Relaxed surfaces of SbP6 (C2/m)

Miller indices refer to the conventional cell with roughly a = 12.8 Å, b = 6.5 Å, c = 30.8 Å, beta = 110.1°. A slab's termination, or an adsorbate's site, needn't be the most stable one. Unless it was free, the lattice is the bulk crystal's, which may come from another functional.

A (110) slab (192 P and 32 Sb atoms), relaxed in r2SCAN+rVV10 with the first 86 atoms held:
224
Lattice="14.3741 0 0 2.1705 29.3527 0 0 0 25.8924" pbc="T T F"
Sb 0.791 2.703 10.796
Sb 7.978 2.703 10.796
P 7.356 13.256 10.845
P 14.543 13.256 10.845
P 4.569 3.651 10.988
P 11.756 3.651 10.988
P 5.625 18.069 11.012
P 12.812 18.069 11.012
P 2.228 17.259 11.251
P 9.415 17.259 11.251
P 6.558 7.616 11.363
P 13.745 7.616 11.363
P 7.694 22.057 11.434
P 14.881 22.057 11.434
P 3.147 6.823 11.594
P 10.334 6.823 11.594
P 4.268 21.246 11.649
P 11.455 21.246 11.649
Sb 2.851 29.136 11.632
Sb 10.038 29.136 11.632
P 1.433 11.623 11.77
P 8.62 11.623 11.77
Sb 3.069 26.11 11.833
Sb 10.257 26.11 11.833
P 5.223 10.808 12.002
P 12.41 10.808 12.002
P 6.384 25.26 12.082
P 13.571 25.26 12.082
P 2.988 2.637 12.152
P 10.175 2.637 12.152
P 3.49 15.623 12.174
P 10.677 15.623 12.174
P 7.285 14.805 12.414
P 14.472 14.805 12.414
P 5.542 19.62 12.577
P 12.729 19.62 12.577
P 5.122 6.563 12.667
P 12.309 6.563 12.667
P 2.16 18.804 12.824
P 9.347 18.804 12.824
Sb 3.594 0 12.946
Sb 10.781 0 12.946
P 1.714 5.74 12.886
P 8.901 5.74 12.886
P 7.644 23.612 13.006
P 14.831 23.612 13.006
P 7.198 10.549 13.069
P 14.385 10.549 13.069
P 4.236 22.789 13.225
P 11.423 22.789 13.225
P 3.815 9.733 13.315
P 11.002 9.733 13.315
P 2.073 14.548 13.479
P 9.26 14.548 13.479
P 5.867 13.73 13.718
P 13.054 13.73 13.718
P 6.369 26.715 13.741
P 13.556 26.715 13.741
P 2.973 4.093 13.81
P 10.16 4.093 13.81
P 4.135 18.545 13.89
P 11.322 18.545 13.89
Sb 6.288 3.242 14.059
Sb 13.475 3.242 14.059
P 7.924 17.73 14.123
P 15.111 17.73 14.123
P 5.089 8.107 14.243
P 12.276 8.107 14.243
Sb 6.507 0.217 14.26
Sb 13.694 0.217 14.26
P 6.211 22.529 14.299
P 13.398 22.529 14.299
P 1.663 7.296 14.459
P 8.85 7.296 14.459
P 2.8 21.736 14.529
P 9.987 21.736 14.529
P 7.129 12.094 14.641
P 14.316 12.094 14.641
P 3.732 11.283 14.88
P 10.919 11.283 14.88
P 4.789 25.702 14.905
P 11.976 25.702 14.905
P 2.001 16.096 15.047
P 9.188 16.096 15.047
Sb 8.566 26.649 15.097
Sb 15.753 26.649 15.097
P 9.249 9.024 7.188
P 5.728 5.089 7.277
P 1.946 9.058 7.341
P 14.067 9.152 7.382
P 7.126 8.497 7.547
P 4.129 13.281 7.521
P 11.296 13.672 7.494
P 7.429 22.02 7.475
P 10.397 23.61 7.456
Sb 15.828 28.177 7.526
P 14.877 20.98 7.601
P 13.253 17.722 7.729
P 9.181 25.499 7.746
P 6.065 17.888 7.767
P 2.173 25.72 7.831
P 12.766 3.822 7.851
P 0.707 7.266 7.94
P 9.344 13.101 7.872
P 6.172 3.005 8.02
P 2.065 12.58 7.97
Sb 4.274 28.597 7.957
P 7.595 6.292 8.078
P 4.152 17.244 8.208
P 2.094 22.122 8.181
P 11.274 16.979 8.286
Sb 2.128 2.123 8.38
Sb 9.362 2.166 8.393
P 9.374 21.957 8.516
P 12.244 5.829 8.609
P 10.007 10.243 8.682
P 13.004 20.837 8.735
P 5.926 20.996 8.678
P 4.693 6.314 8.841
P 2.783 10.545 8.823
P 6.752 10.071 9.097
P 4.913 14.384 9.091
P 12.067 14.955 9.136
P 14.978 24.875 9.104
Sb 11.325 25.436 9.142
Sb 11.652 28.694 9.106
P 11.827 2.408 9.196
P 13.823 10.405 9.203
P 7.684 24.732 9.186
P 4.614 2.264 9.314
Sb 4.294 25.987 9.3
P 14.05 18.891 9.403
P 1.684 14.135 9.507
P 6.893 19.061 9.474
P 8.803 14.363 9.567
P 14.183 6.203 9.767
P 10.589 5.261 10.014
P 6.521 5.933 9.975
P 10.874 18.318 9.973
P 3.691 18.366 10.008
P 3.222 5.201 10.069
P 1.828 23.236 10.072
Sb 14.491 28.847 10.06
P 9.046 23.272 10.24
P 8.598 9.928 10.311
P 1.324 9.966 10.324
Sb 7.266 28.859 10.336
P 5.728 22.349 10.404
P 12.93 22.322 10.386
P 5.254 9.174 10.46
P 12.44 9.222 10.455
P 10.712 14.084 10.62
P 3.521 13.95 10.707
P 7.909 26.231 10.829
P 15.067 26.266 10.814
P 1.478 3.087 15.079
P 8.636 3.122 15.063
P 13.024 15.403 15.185
P 5.833 15.269 15.272
P 4.105 20.13 15.437
P 11.29 20.178 15.432
P 3.615 7.031 15.507
P 10.816 7.004 15.488
Sb 9.279 0.494 15.556
P 7.947 19.425 15.582
P 15.221 19.387 15.569
P 7.498 6.081 15.652
Sb 2.053 0.506 15.832
P 14.716 6.116 15.821
P 13.322 24.152 15.823
P 5.671 11.035 15.919
P 12.853 10.987 15.884
P 10.023 23.419 15.917
P 5.955 24.092 15.879
P 2.362 23.15 16.125
P 7.742 14.99 16.325
P 9.651 10.292 16.418
P 14.86 15.218 16.386
P 2.494 10.461 16.49
Sb 12.25 3.366 16.593
P 11.93 27.089 16.579
P 8.86 4.62 16.707
P 2.721 18.947 16.689
P 4.717 26.945 16.696
Sb 4.892 0.659 16.787
Sb 5.22 3.917 16.75
P 1.567 4.478 16.788
P 4.478 14.397 16.756
P 11.632 14.969 16.801
P 9.792 19.282 16.795
P 13.761 18.808 17.069
P 11.851 23.039 17.051
P 10.618 8.357 17.214
P 3.54 8.515 17.157
P 6.538 19.11 17.211
P 4.3 23.523 17.283
P 7.17 7.395 17.376
Sb 7.183 27.186 17.5
Sb 14.416 27.23 17.512
P 5.271 12.374 17.606
P 14.45 7.231 17.712
P 12.393 12.108 17.685
P 8.949 23.06 17.815
Sb 12.271 0.756 17.936
P 14.48 16.773 17.923
P 10.373 26.347 17.873
P 7.201 16.251 18.021
P 15.837 22.086 17.952
P 3.779 25.531 18.042
P 14.371 3.633 18.061
P 7.363 3.854 18.147
P 10.48 11.465 18.125
P 3.291 11.631 18.163
P 1.667 8.373 18.292
P 9.419 20.856 18.346
Sb 0.717 1.176 18.366
P 6.147 5.743 18.436
P 9.115 7.333 18.417
P 5.249 15.681 18.398
P 12.415 16.071 18.372
P 2.478 20.201 18.51
P 14.598 20.294 18.552
P 10.816 24.264 18.616
P 7.295 20.329 18.705

A (221) slab (192 P and 32 Sb atoms), relaxed in r2SCAN+rVV10 with the first 84 atoms held:
224
Lattice="7.187 0 0 1.3656 59.9299 0 0 0 25.2972" pbc="T T F"
P 5.12 37.916 10.631
P 4.493 7.947 10.661
P 6.53 11.962 10.672
P 1.405 15.984 10.694
P 3.465 20.007 10.714
P 5.504 24.014 10.728
P 7.222 41.931 10.676
P 2.087 45.948 10.693
P 4.144 49.969 10.713
P 6.206 53.996 10.733
P 8.196 57.979 10.727
P 7.621 28.051 10.774
Sb 4.786 58.94 10.827
Sb 6.317 2.243 11.241
Sb 7 32.208 11.241
Sb 2.027 5.475 11.656
P 0.607 10.42 11.75
P 6.38 36.364 11.709
P 5.805 6.437 11.756
P 2.669 14.447 11.77
P 4.726 18.467 11.79
P 6.778 22.484 11.807
P 1.309 40.401 11.755
P 3.349 44.408 11.769
P 5.408 48.431 11.789
P 7.47 52.453 11.811
P 2.32 56.468 11.821
P 1.693 26.499 11.852
Sb 2.508 35.542 12.039
P 5.07 39.615 12.047
P 4.383 9.652 12.055
P 6.459 13.658 12.08
P 1.334 17.676 12.106
P 3.396 21.695 12.131
P 5.472 25.701 12.148
P 7.139 43.624 12.085
P 2.017 47.64 12.106
P 4.081 51.659 12.127
P 6.144 55.672 12.168
P 8.325 59.605 12.216
P 7.605 29.659 12.285
Sb 2.726 32.55 12.529
Sb 1.917 2.648 12.769
P 4.224 5.539 13.012
P 6.358 9.496 13.149
P 4.871 35.523 13.081
P 7.051 39.456 13.129
P 1.247 13.502 13.166
P 3.309 17.522 13.191
P 5.371 21.54 13.217
P 7.447 25.546 13.242
P 1.928 43.468 13.17
P 3.992 47.487 13.191
P 6.056 51.503 13.212
P 8.125 55.513 13.25
Sb 3.501 59.586 13.258
P 2.95 8.698 13.445
P 5.052 12.713 13.49
P 7.104 16.731 13.507
P 1.974 20.751 13.527
P 4.036 24.778 13.547
P 6.025 28.761 13.541
P 3.688 38.659 13.476
P 5.725 42.674 13.486
P 7.787 46.697 13.508
P 2.66 50.719 13.528
P 4.699 54.726 13.542
Sb 2.616 29.723 13.641
P 6.816 58.764 13.588
Sb 4.83 2.99 14.056
Sb 5.512 32.955 14.056
P 4.209 7.147 14.523
Sb 1.222 36.187 14.47
P 6.325 11.184 14.57
P 1.178 15.191 14.584
P 3.238 19.214 14.604
P 5.3 23.236 14.625
P 7.337 27.251 14.636
P 5 37.149 14.57
P 6.989 41.132 14.564
P 1.864 45.159 14.584
P 3.921 49.179 14.604
P 5.973 53.197 14.622
P 8.075 57.212 14.666
P 2.394 54.433 7.005
P 2.183 24.313 7.069
P 5.25 16.253 7.203
P 7.314 20.156 7.197
P 8.048 50.027 7.17
P 6.562 3.784 7.288
P 3.292 11.834 7.294
P 1.149 34.158 7.347
P 1.959 37.864 7.281
P 3.903 41.823 7.251
P 5.988 46.168 7.251
Sb 7.851 56.374 7.321
P 1.575 7.705 7.553
P 3.298 15.741 7.643
P 4.032 45.636 7.682
P 6.514 7.292 7.752
P 1.245 11.131 7.846
P 5.317 19.466 7.795
P 7.445 23.536 7.765
P 1.939 27.685 7.771
P 6.974 37.335 7.758
P 1.835 41.186 7.805
P 6.027 49.407 7.777
Sb 6.452 0.09 7.873
P 7.936 53.209 7.863
P 2.941 57.329 7.873
Sb 4.556 27.335 8.131
Sb 2.931 35.677 8.454
P 2.624 25.747 8.596
Sb 0.841 2.364 8.694
P 6.951 5.321 8.719
P 0.929 21.443 8.733
Sb 1.241 31.739 8.661
P 1.658 51.327 8.724
P 3.7 55.382 8.691
P 4.086 12.999 8.811
P 6.105 17.54 8.808
P 2.666 39.316 8.815
P 4.734 42.978 8.764
P 6.795 47.5 8.835
Sb 2.439 5.451 8.856
P 7.623 35.496 8.858
P 2.111 9.321 8.954
Sb 4.284 1.299 9.304
P 5.996 8.849 9.261
P 0.832 12.783 9.253
P 2.833 17.015 9.338
P 4.9 20.974 9.334
P 6.599 38.895 9.274
P 1.481 42.802 9.257
P 3.533 46.955 9.34
P 5.615 50.904 9.325
P 6.981 24.96 9.373
P 7.761 54.743 9.399
P 2.513 58.842 9.411
P 1.853 29.04 9.512
Sb 3.964 31.904 9.936
P 6.185 34.717 10.229
P 5.486 4.833 10.259
P 2.683 12.672 10.442
P 4.758 16.795 10.369
P 6.833 20.79 10.39
P 1.766 24.836 10.419
P 1.307 38.671 10.412
P 3.35 42.65 10.412
P 5.446 46.743 10.391
P 7.552 50.743 10.403
P 2.503 54.737 10.437
P 0.667 8.677 10.453
Sb 4.177 28.99 10.614
Sb 0.466 6.208 14.683
P 3.976 26.521 14.844
P 2.877 10.362 14.878
P 4.997 14.408 14.907
P 7.072 18.403 14.928
P 1.96 22.526 14.855
P 3.505 40.391 14.86
P 5.643 44.385 14.894
P 7.749 48.385 14.906
P 2.658 52.478 14.885
P 4.702 56.456 14.885
P 6.344 30.365 15.038
P 5.645 0.481 15.068
Sb 0.679 3.294 15.361
P 2.789 6.158 15.785
P 4.848 10.237 15.925
P 3.495 36.286 15.887
P 5.435 40.385 15.899
P 6.93 14.224 15.964
P 1.81 18.183 15.959
P 3.811 22.415 16.044
P 5.834 26.349 16.036
Sb 7.545 33.898 15.994
P 7.58 44.224 15.972
P 2.476 48.173 15.957
P 4.527 52.326 16.04
P 6.597 56.233 16.023
P 2.532 25.876 16.343
Sb 2.204 29.747 16.441
P 5.572 59.631 16.44
P 5.725 17.658 16.49
P 0.557 22.199 16.486
P 6.4 47.628 16.463
P 1.274 52.15 16.533
P 3.343 55.812 16.482
Sb 3.402 3.458 16.636
P 3.714 13.755 16.564
P 4.879 29.877 16.578
Sb 3.802 32.834 16.603
P 2.309 39.746 16.607
P 4.35 43.8 16.573
P 2.019 9.451 16.701
Sb 3.077 59.451 16.844
Sb 7.273 7.863 17.166
Sb 5.378 35.108 17.424
P 3.067 37.799 17.424
P 5.259 41.919 17.434
P 2.704 7.512 17.526
P 4.385 11.662 17.532
P 6.513 15.732 17.502
P 3.397 24.067 17.451
P 5.316 27.906 17.545
P 7.168 45.721 17.52
P 4.173 53.942 17.492
P 6.221 57.793 17.54
P 1.976 49.491 17.615
P 1.345 19.457 17.654
P 3.068 27.493 17.744
P 3.494 1.04 17.95
P 1.351 23.364 18.003
P 5.267 31.413 18.009
Sb 5.344 38.753 17.976
P 7.207 48.959 18.046
P 2.105 53.305 18.047
P 4.049 57.264 18.016
P 4.516 15.042 18.101
P 6.58 18.945 18.094
P 5.148 45.1 18.127
P 2.46 10.885 18.228
P 3.614 40.695 18.292

A (42-5) slab (240 P and 40 Sb atoms), relaxed in r2SCAN+rVV10 with the first 100 atoms held:
280
Lattice="18.3008 0 0 9.8842 29.2255 0 0 0 25.8946" pbc="T T F"
Sb 17.947 27.284 10.889
P 11.107 11.595 10.951
P 20.26 11.595 10.954
P 14.105 5.089 11.104
P 5.915 15.524 11.057
P 15.066 15.524 11.057
P 4.87 5.077 11.193
P 9.871 19.449 11.16
P 19.025 19.45 11.164
Sb 27.415 27.325 11.198
P 8.854 8.998 11.271
P 18.019 9.011 11.253
P 13.834 23.363 11.258
P 22.991 23.364 11.264
P 12.808 12.932 11.378
P 21.961 12.935 11.375
P 7.612 16.865 11.485
P 16.763 16.866 11.484
P 11.561 20.795 11.598
P 20.719 20.797 11.59
P 15.506 24.727 11.715
P 24.7 24.71 11.673
P 13.074 6.956 11.913
P 3.881 6.973 11.956
P 7.861 10.886 12.038
P 17.019 10.888 12.031
P 11.817 14.817 12.144
P 20.968 14.817 12.143
P 6.619 18.748 12.253
P 15.772 18.75 12.25
Sb 19.466 4.357 12.431
P 5.589 8.319 12.364
P 14.746 8.32 12.37
P 10.561 22.672 12.375
P 19.726 22.684 12.358
P 23.71 26.606 12.436
P 9.555 12.233 12.464
P 18.709 12.234 12.468
P 14.475 26.593 12.525
P 13.514 16.159 12.571
P 22.665 16.159 12.571
Sb 10.633 4.399 12.739
P 8.32 20.088 12.674
P 17.473 20.088 12.677
P 12.276 24.003 12.768
P 21.443 24.005 12.784
P 16.287 27.83 12.79
P 25.494 27.838 12.846
Sb 5.941 1.382 12.947
Sb 10.417 1.369 12.851
Sb 15.092 1.382 12.947
Sb 1.466 1.395 13.044
P 14.573 4.153 13.048
P 5.48 4.16 13.104
P 9.491 7.987 13.126
P 18.625 7.985 13.11
P 4.294 11.902 13.218
P 13.447 11.902 13.22
Sb 11.134 27.591 13.156
P 8.253 15.831 13.324
P 17.403 15.831 13.323
P 7.291 5.397 13.37
P 12.212 19.757 13.43
P 21.358 19.756 13.427
P 16.357 5.384 13.459
P 11.206 9.318 13.52
P 20.341 9.306 13.537
P 16.178 23.671 13.531
P 25.322 23.67 13.524
Sb 20.602 27.633 13.464
P 5.995 13.24 13.644
P 15.148 13.242 13.641
P 9.95 17.173 13.75
P 19.099 17.173 13.751
P 13.906 21.104 13.856
P 23.049 21.102 13.864
P 17.886 25.017 13.939
P 8.692 25.034 13.981
P 6.261 7.263 14.179
P 15.368 7.281 14.222
P 10.205 11.195 14.297
P 19.348 11.193 14.305
P 14.155 15.125 14.41
P 23.304 15.124 14.411
P 8.959 19.058 14.517
P 18.107 19.055 14.52
P 7.932 8.627 14.637
P 17.076 8.626 14.63
P 12.913 22.992 14.624
P 22.048 22.979 14.641
Sb 12.652 4.665 14.697
P 11.896 12.541 14.734
P 21.042 12.54 14.731
P 16.897 26.913 14.702
P 6.701 16.466 14.837
P 15.851 16.466 14.837
P 25.963 26.901 14.791
P 10.66 20.395 14.943
P 19.807 20.395 14.941
Sb 3.82 4.706 15.005
P 12.909 9.528 7.309
P 19.425 26.348 7.287
P 20.031 8.185 7.412
P 3.798 9.008 7.355
P 7.812 13.326 7.355
P 16.966 13.336 7.362
P 19.32 24.288 7.431
P 11.763 17.256 7.471
P 20.921 17.256 7.469
P 8.693 5.599 7.629
P 15.73 21.22 7.571
P 24.89 21.201 7.568
P 10.37 25.2 7.808
Sb 6.129 3.368 7.933
P 10.01 3.813 8.047
P 9.684 7.432 8.125
P 4.282 11.013 8.105
P 13.711 11.264 8.082
P 8.494 15.108 8.14
P 17.654 15.118 8.142
Sb 4.993 0.918 8.163
P 12.451 19.039 8.247
P 21.603 19.041 8.244
P 21.147 27.258 8.198
P 19.059 3.656 8.282
P 25.572 22.987 8.348
P 13.723 7.774 8.447
P 16.428 23 8.355
Sb 10.66 0.497 8.6
Sb 15.146 0.869 8.623
P 4.788 7.477 8.585
P 8.603 11.597 8.555
P 17.767 11.611 8.564
Sb 1.283 1.164 8.723
P 2.605 4.76 8.684
P 12.565 15.533 8.674
P 21.726 15.535 8.673
P 7.385 19.476 8.774
P 16.517 19.485 8.767
P 10.934 26.957 8.823
Sb 25.088 27.221 8.773
P 11.746 4.874 8.919
P 20.56 23.23 8.925
P 11.276 23.462 8.862
Sb 15.823 27.502 8.932
Sb 15.371 4.885 8.953
P 6.564 8.682 9.021
P 15.636 8.719 9.031
P 19.987 6.899 9.147
P 10.434 12.661 9.148
P 19.608 12.663 9.144
P 14.401 16.593 9.255
P 23.559 16.598 9.255
P 9.212 20.541 9.369
P 18.348 20.533 9.369
P 22.327 24.462 9.448
P 13.15 24.461 9.454
Sb 8.121 4.146 9.771
P 10.706 6.624 9.828
P 5.498 10.472 9.785
P 14.711 10.547 9.861
P 9.478 14.475 9.959
P 18.647 14.48 9.95
P 3.277 8.021 10.14
P 13.445 18.41 10.061
P 22.6 18.417 10.057
P 12.314 8.086 10.189
P 7.107 11.957 10.221
P 8.235 22.352 10.176
P 17.393 22.353 10.185
P 21.395 26.367 10.185
Sb 17.611 3.934 10.347
P 16.313 11.999 10.254
P 11.099 15.919 10.356
P 20.261 15.926 10.354
P 12.239 26.245 10.383
P 15.061 19.856 10.459
P 24.22 19.857 10.458
P 19.069 23.746 10.527
P 23.28 27.484 10.473
Sb 12.892 0.904 10.575
Sb 17.262 1.027 10.613
P 9.869 23.771 10.581
Sb 8.544 0.912 10.667
P 3.046 3.953 10.693
P 13.914 27.627 10.674
Sb 3.484 1.309 10.806
P 12.297 3.819 10.771
P 7.158 7.647 10.875
P 16.293 7.684 10.878
P 14.609 24.343 15.019
P 23.774 24.306 15.016
Sb 8.399 1.456 15.088
P 27.77 28.171 15.124
Sb 3.338 1.852 15.228
P 7.853 4.363 15.221
P 18.721 28.037 15.202
Sb 12.921 1.737 15.281
Sb 17.291 1.861 15.32
P 11.898 8.219 15.314
P 16.787 4.506 15.422
P 20.998 8.244 15.368
P 6.706 12.134 15.435
P 15.848 12.133 15.437
P 9.528 5.745 15.512
P 10.668 16.071 15.539
P 19.806 16.064 15.54
Sb 22.456 28.056 15.548
P 23.755 19.991 15.64
P 18.672 5.623 15.71
P 4.374 9.637 15.71
P 13.532 9.638 15.719
P 14.66 20.033 15.673
P 9.453 23.904 15.705
P 8.322 13.58 15.834
P 17.468 13.573 15.837
P 18.49 23.969 15.754
P 12.288 17.515 15.936
P 21.421 17.51 15.944
P 25.356 21.443 16.033
P 16.268 21.518 16.109
P 11.06 25.366 16.066
Sb 13.646 27.844 16.123
P 8.616 7.529 16.44
P 17.741 7.528 16.447
P 12.554 11.449 16.526
P 21.719 11.457 16.526
P 7.366 15.397 16.64
P 16.509 15.392 16.639
P 11.332 19.329 16.747
P 20.081 25.091 16.747
P 20.459 19.327 16.751
P 15.202 23.308 16.874
P 24.431 23.271 16.863
Sb 24.696 27.105 16.942
Sb 5.944 4.488 16.962
P 10.491 8.528 17.033
P 19.507 8.76 16.97
P 10.021 27.116 16.976
Sb 14.98 4.769 17.122
P 10.833 5.033 17.072
P 5.25 12.505 17.127
P 14.382 12.514 17.12
Sb 10.599 1.6 17.171
P 9.202 16.457 17.22
P 18.341 16.455 17.222
P 19.161 27.23 17.21
Sb 15.037 1.896 17.271
Sb 1.223 2.267 17.295
P 13.164 20.393 17.34
P 22.301 20.379 17.33
P 16.979 24.513 17.309
P 26.345 24.216 17.448
P 5.339 8.99 17.54
P 14.495 9.003 17.547
P 9.316 12.951 17.647
P 21.009 28.334 17.612
Sb 6.889 1.847 17.731
P 18.921 4.732 17.697
P 18.464 12.949 17.65
P 13.273 16.882 17.755
P 22.414 16.872 17.752
P 8.056 20.726 17.813
P 17.484 20.977 17.789
P 12.083 24.558 17.77
P 11.757 28.177 17.847
Sb 15.638 28.622 17.962
P 11.397 6.79 18.087
P 6.037 10.77 18.323
P 15.178 10.789 18.326
P 13.074 26.391 18.265
P 10.003 14.734 18.424
P 19.147 14.734 18.426
P 20.747 7.702 18.463
P 13.955 18.664 18.539
P 23.102 18.654 18.532
P 17.968 22.982 18.539
P 20.037 23.805 18.482
P 2.342 5.642 18.608
P 8.858 22.462 18.585

A (110) slab (192 P and 32 Sb atoms), relaxed in r2SCAN+rVV10 with the first 86 atoms held:
224
Lattice="14.3741 0 0 2.1705 29.3527 0 0 0 25.8924" pbc="T T F"
Sb 5.003 3.652 10.796
Sb 12.19 3.652 10.796
P 4.381 14.205 10.845
P 11.568 14.205 10.845
P 1.593 4.6 10.988
P 8.78 4.6 10.988
P 2.65 19.018 11.012
P 9.837 19.018 11.012
P 6.44 18.207 11.251
P 13.627 18.207 11.251
P 3.583 8.565 11.363
P 10.77 8.565 11.363
P 4.719 23.005 11.434
P 11.906 23.005 11.434
Sb 4.892 0.732 11.632
Sb 12.079 0.732 11.632
P 7.359 7.772 11.594
P 14.546 7.772 11.594
P 8.48 22.194 11.649
P 15.667 22.194 11.649
P 5.645 12.571 11.77
P 12.832 12.571 11.77
Sb 7.281 27.059 11.833
Sb 14.468 27.059 11.833
P 2.247 11.757 12.002
P 9.434 11.757 12.002
P 3.409 26.209 12.082
P 10.596 26.209 12.082
P 7.2 3.586 12.152
P 14.387 3.586 12.152
P 7.702 16.571 12.174
P 14.889 16.571 12.174
P 4.309 15.753 12.414
P 11.496 15.753 12.414
P 2.567 20.569 12.577
P 9.754 20.569 12.577
P 2.146 7.512 12.667
P 9.333 7.512 12.667
P 6.371 19.752 12.824
P 13.558 19.752 12.824
Sb 0.618 0.949 12.946
Sb 7.805 0.949 12.946
P 5.925 6.689 12.886
P 13.112 6.689 12.886
P 4.668 24.561 13.006
P 11.855 24.561 13.006
P 4.222 11.498 13.069
P 11.409 11.498 13.069
P 8.448 23.738 13.225
P 15.635 23.738 13.225
P 0.84 10.681 13.315
P 8.027 10.681 13.315
P 6.285 15.497 13.479
P 13.472 15.497 13.479
P 2.892 14.679 13.718
P 10.079 14.679 13.718
P 3.394 27.664 13.741
P 10.581 27.664 13.741
P 7.185 5.041 13.81
P 14.372 5.041 13.81
P 8.347 19.493 13.89
P 15.534 19.493 13.89
Sb 3.313 4.191 14.059
Sb 10.5 4.191 14.059
P 4.949 18.679 14.123
P 12.136 18.679 14.123
P 2.114 9.055 14.243
P 9.301 9.055 14.243
Sb 3.531 1.165 14.26
Sb 10.718 1.165 14.26
P 3.235 23.478 14.299
P 10.422 23.478 14.299
P 5.875 8.245 14.459
P 13.062 8.245 14.459
P 7.011 22.685 14.529
P 14.198 22.685 14.529
P 4.154 13.042 14.641
P 11.341 13.042 14.641
P 7.944 12.232 14.88
P 15.131 12.232 14.88
P 9.001 26.65 14.905
P 16.188 26.65 14.905
P 6.213 17.045 15.047
P 13.4 17.045 15.047
Sb 5.591 27.598 15.097
Sb 12.778 27.598 15.097
P 6.321 9.963 7.214
P 13.483 9.992 7.198
P 2.757 6.051 7.264
P 9.944 6.09 7.25
P 4.284 23.3 7.251
P 1.095 14.695 7.439
P 4.191 9.442 7.546
P 11.356 9.46 7.542
P 8.315 14.639 7.486
P 11.798 21.973 7.513
Sb 12.812 29.17 7.524
P 10.288 18.684 7.73
P 13.524 14.131 7.84
P 3.016 18.731 7.752
P 6.359 25.937 7.84
P 13.564 26.715 7.848
P 3.157 3.936 7.918
P 10.357 3.974 7.914
P 6.368 14.057 7.874
Sb 13.442 0.259 7.982
P 4.633 7.234 8.083
P 11.814 7.259 8.076
P 13.376 23.13 8.094
P 6.298 23.658 8.153
Sb 6.222 3.255 8.339
P 8.306 17.936 8.275
P 15.397 17.888 8.318
Sb 13.491 3.155 8.371
P 2.767 22.55 8.434
P 7.051 11.204 8.705
P 14.23 11.193 8.709
P 1.719 7.264 8.84
P 8.898 7.287 8.835
P 10.003 21.745 8.757
Sb 6.384 0.249 9.144
P 3.794 11.023 9.088
P 10.967 11.032 9.093
P 1.906 15.929 9.121
P 9.091 15.912 9.131
P 12.013 25.846 9.123
P 8.776 3.29 9.21
P 1.633 3.234 9.29
P 4.707 25.772 9.305
Sb 8.435 26.556 9.332
Sb 15.68 26.985 9.314
P 3.895 19.683 9.365
P 11.084 19.843 9.419
P 5.837 15.306 9.582
P 13.018 15.327 9.583
Sb 9.286 0.564 10.044
P 3.55 6.879 9.975
P 10.725 6.889 9.964
P 7.899 19.263 9.969
P 15.084 19.275 9.984
P 13.222 24.168 10.04
P 7.42 6.167 10.062
P 14.614 6.152 10.071
Sb 2.106 0.573 10.32
P 5.625 10.876 10.317
P 12.801 10.876 10.318
P 6.035 24.28 10.254
P 2.289 10.133 10.449
P 9.953 23.261 10.379
P 2.773 23.357 10.445
P 9.467 10.13 10.453
P 7.75 15.028 10.623
P 14.94 15.036 10.611
P 12.088 27.231 10.83
P 4.899 27.308 10.888
P 5.694 3.942 15.005
P 12.88 4.019 15.063
P 2.843 16.221 15.269
P 10.028 16.214 15.281
P 7.82 7.893 15.448
P 8.304 21.116 15.444
P 15.501 21.12 15.439
P 0.641 7.988 15.513
Sb 6.317 1.324 15.572
P 4.559 6.97 15.638
P 4.969 20.374 15.575
P 12.167 20.374 15.574
Sb 13.511 1.333 15.848
P 3.174 25.083 15.83
P 10.354 25.098 15.821
P 11.746 7.082 15.852
P 2.695 11.987 15.924
P 9.884 11.975 15.908
P 7.044 24.371 15.917
P 14.243 24.361 15.928
P 4.756 15.944 16.311
P 11.95 15.922 16.31
P 13.884 11.407 16.474
P 6.699 11.566 16.528
Sb 9.288 4.264 16.578
Sb 2.159 4.694 16.56
P 5.886 5.478 16.587
P 8.96 28.016 16.603
Sb 2.039 1.648 16.748
P 16.192 27.959 16.682
P 12.955 5.404 16.769
P 1.502 15.338 16.762
P 8.688 15.321 16.772
P 6.8 20.226 16.805
P 14.001 20.218 16.799
P 14.964 9.505 17.135
P 8.875 23.986 17.053
P 16.07 23.963 17.057
P 3.543 20.046 17.188
P 10.738 20.057 17.183
P 7.826 8.7 17.458
Sb 11.476 28.095 17.521
P 2.287 13.313 17.617
P 9.57 13.362 17.575
Sb 4.371 27.994 17.553
P 4.296 7.592 17.74
P 11.592 8.12 17.798
P 5.961 24.015 17.809
P 13.154 23.991 17.817
Sb 9.355 1.639 17.91
P 11.404 4.535 18.044
P 4.226 17.193 18.018
P 7.437 27.314 17.975
P 14.611 27.275 17.979
P 4.235 5.313 18.052
P 7.577 12.519 18.14
P 11.444 17.118 18.052
P 14.679 12.566 18.162
P 6.403 21.808 18.346
Sb 12.156 2.079 18.369
P 13.17 9.276 18.379
P 2.279 16.611 18.406
P 13.612 21.79 18.351
P 9.499 16.555 18.453
P 6.31 7.95 18.641
P 7.837 25.198 18.628
P 15.023 25.16 18.642
P 4.273 21.287 18.679
P 11.485 21.257 18.694
